Relaxed surfaces of In3Hf12Bi3Cs (R-3m)

Miller indices refer to the conventional cell with roughly a = 6.2 Å, c = 84.4 Å. A slab's termination, or an adsorbate's site, needn't be the most stable one. Unless it was free, the lattice is the bulk crystal's, which may come from another functional.

A (02-21) slab (24 Bi, 8 Cs, 96 Hf and 24 In atoms), relaxed in r2SCAN+rVV10 with the first 60 atoms held:
152
Lattice="6.2211 0 0 -3.1106 56.3036 0 0 0 26.9798" pbc="T T F"
Hf 3.111 34.331 11.456
Bi 0 39.357 11.608
Cs 0 43.358 11.736
Hf 3.111 47.225 11.847
Hf 1.566 19.073 11.866
Hf 4.655 19.073 11.866
Bi 0 47.166 11.858
Hf 1.558 24.186 12.024
Hf 4.663 24.186 12.024
In 0 52.309 12.022
Hf 3.111 52.338 12.019
Hf 0 3.622 12.268
In 3.111 3.651 12.266
Hf -1.552 31.774 12.263
Hf 1.552 31.774 12.263
Hf 0 8.734 12.44
Bi 3.111 8.794 12.43
Hf -1.545 36.887 12.422
Hf 1.545 36.887 12.422
Cs 3.111 12.602 12.551
Bi 3.111 16.603 12.679
Hf 0 21.629 12.832
In 3.111 21.568 12.837
Hf -1.562 49.781 12.843
Hf 1.562 49.781 12.843
Hf 1.555 1.065 13.082
Hf 4.666 1.065 13.082
Hf 0 29.216 13.081
In 3.111 29.218 13.082
Bi 3.111 39.35 13.405
Bi 3.111 44.676 13.575
Hf 1.556 26.658 13.898
Hf 4.665 26.658 13.898
Hf 0 54.809 13.899
In 3.111 54.807 13.898
Hf 3.111 6.093 14.148
In 0 6.154 14.142
Hf -1.562 34.245 14.137
Hf 1.562 34.245 14.137
Bi 0 11.119 14.301
Cs 0 15.12 14.428
Bi 0 18.928 14.55
Hf 3.111 18.988 14.539
Hf -1.545 47.139 14.558
Hf 1.545 47.139 14.558
In 0 24.072 14.714
Hf 3.111 24.101 14.712
Hf -1.552 52.252 14.717
Hf 1.552 52.252 14.717
Hf 1.552 3.536 14.955
Hf 4.669 3.536 14.955
In 0 31.717 14.958
Hf 3.111 31.687 14.961
Hf 1.545 8.649 15.114
Hf 4.677 8.649 15.114
Hf 3.111 36.8 15.133
Bi 0 36.86 15.122
Cs 0 40.668 15.244
Bi 0 44.669 15.371
Hf 3.111 49.695 15.524
Bi 0 45.013 8.283
In 0 54.936 8.541
In 3.111 6.265 8.7
Hf 1.53 26.807 8.707
Hf 4.691 26.807 8.707
Hf 3.111 54.948 8.659
Hf 0 6.2 8.906
Cs 3.111 15.294 8.915
Hf -1.476 34.309 8.944
Hf 1.476 34.309 8.944
Bi 3.111 11.167 8.97
Bi 3.111 19.407 8.997
In 3.111 24.242 9.225
Hf 0 19.206 9.319
Hf -1.474 47.428 9.267
Hf 1.474 47.428 9.267
Hf 0 24.358 9.35
In 3.111 31.773 9.388
Hf -1.563 52.46 9.386
Hf 1.563 52.46 9.386
Bi 3.111 36.915 9.544
Hf 1.577 3.724 9.634
Hf 4.644 3.724 9.634
Cs 3.111 40.776 9.625
Bi 3.111 44.909 9.641
Hf 1.573 8.703 9.71
Hf 4.648 8.703 9.71
Hf 0 31.836 9.702
Hf 0 36.919 9.85
In 3.111 49.849 9.998
Bi 0 11.284 10.176
Hf 1.538 21.756 10.21
Hf 4.684 21.756 10.21
Hf 0 49.923 10.208
In 0 1.169 10.269
Hf 3.111 1.164 10.413
Hf -1.548 29.272 10.417
Hf 1.548 29.272 10.417
Bi 0 16.666 10.754
Hf 3.111 26.733 11.237
Hf -1.576 54.907 11.216
Hf 1.576 54.907 11.216
In 0 26.727 11.259
Hf 1.543 6.172 11.488
Hf 4.678 6.172 11.488
In 0 34.365 11.518
Hf 1.567 21.551 15.491
Hf 4.654 21.551 15.491
In 0 49.661 15.462
Hf 0 0.989 15.743
In 3.111 0.995 15.721
Hf -1.576 29.119 15.764
Hf 1.576 29.119 15.764
Bi 3.111 11.056 16.226
Hf 0 26.559 16.567
Hf -1.548 54.754 16.563
Hf 1.548 54.754 16.563
In 3.111 26.554 16.711
Hf 1.573 5.967 16.77
Hf 4.648 5.967 16.77
Bi 3.111 16.438 16.804
Hf 0 34.103 16.772
In 3.111 34.176 16.982
Hf 0 47.107 17.13
Hf 1.538 19.019 17.27
Hf 4.684 19.019 17.27
Hf 1.534 23.999 17.346
Hf 4.687 23.999 17.346
Bi 3.111 39.117 17.339
Hf 0 52.189 17.278
Cs 3.111 43.25 17.355
Bi 3.111 47.11 17.436
Hf 3.111 3.364 17.63
Hf -1.563 31.566 17.593
Hf 1.563 31.566 17.593
In 3.111 52.253 17.592
Hf 3.111 8.516 17.661
Hf -1.474 36.598 17.713
Hf 1.474 36.598 17.713
In 0 3.48 17.755
Bi 0 8.315 17.983
Bi 0 16.555 18.01
Hf -1.476 49.716 18.036
Hf 1.476 49.716 18.036
Cs 0 12.428 18.064
Hf 3.111 21.522 18.074
Hf 1.58 0.915 18.273
Hf 4.641 0.915 18.273
In 0 21.457 18.28
Hf 3.111 29.078 18.32
In 0 29.09 18.439
Bi 0 39.013 18.697
